Relaxed point defects in NbTa3C4 (Pm-3m)

Each is one defect in a periodic cell, named by the atoms that it adds and removes. Nearby atoms may have rearranged, and its site needn't be the most stable one. Unless it was free, the lattice is the bulk crystal's, which may come from another functional.

One C vacancy (C35Nb9Ta27), relaxed in r2SCAN:
71
Lattice="0 -4.4667 -8.9335 -8.9335 0 4.4667 -4.4667 8.9335 0" pbc="T T T"
Ta -4.489 -2.267 -6.688
C -2.23 -2.228 -6.697
Ta -6.685 -0.01 -6.702
C -4.467 0 -6.7
Ta -2.249 0.01 -6.698
C -6.704 2.228 -6.703
Ta -4.444 2.267 -6.713
C -8.931 4.463 -6.697
Ta -6.7 4.467 -6.7
C -4.469 4.47 -6.704
C -8.928 -2.232 -4.463
Ta -6.692 -2.16 -4.467
C -4.472 -2.237 -4.47
Ta -2.251 -2.233 -4.457
C -0.011 -2.23 -4.471
Nb -8.933 0 -4.467
C -6.702 -0.01 -4.459
Nb -4.471 -0.013 -4.469
C -2.231 -0.001 -4.467
Ta -11.174 2.16 -4.466
C -8.939 2.232 -4.47
Ta -6.705 2.218 -4.467
C -4.474 2.224 -4.471
Ta -2.234 2.23 -4.474
Nb -8.892 4.47 -4.458
C -6.718 4.459 -4.466
Nb -4.478 4.466 -4.471
Ta -8.903 -2.262 -2.261
Ta -4.5 -2.245 -2.253
Ta -8.949 2.252 -2.266
C -6.703 -2.235 -2.23
C -8.937 -0.004 -2.224
Ta -6.698 -0.001 -2.215
C -4.456 -0.005 -2.229
Ta -2.22 -0.002 -2.233
C -11.163 2.232 -2.234
C -6.707 2.231 -2.227
Ta -4.467 2.233 -2.233
C -2.227 2.236 -2.24
Ta -11.168 4.459 -2.16
C -8.94 4.47 -2.236
Ta -6.713 4.469 -2.234
C -4.478 4.472 -2.238
C -6.7 6.7 -2.233
Ta -4.434 6.712 -2.214
Nb -8.927 0.016 0.019
C -6.69 0.001 0.01
Nb -4.455 0.001 0.004
C -2.215 0.008 -0.001
Nb -0.042 -0.003 -0.009
C -8.933 2.233 0
Ta -6.7 2.236 0.008
C -4.46 2.243 0.005
Ta -2.228 2.249 0
C -11.177 4.465 -0.01
Nb -8.94 4.451 -0.019
C -6.703 4.468 0
Nb -4.462 4.479 0.003
Ta -11.167 6.7 0
C -8.923 6.696 0.004
Ta -6.682 6.7 -0.01
C -4.462 6.704 0.003
C -8.927 -0.004 2.236
Ta -6.699 0.008 2.16
C -6.704 2.235 2.234
Ta -11.169 4.468 2.215
C -8.93 4.471 2.224
C -11.164 6.702 2.23
Ta -8.918 2.214 2.266
Ta -8.963 6.728 2.261
C -11.165 4.477 4.459
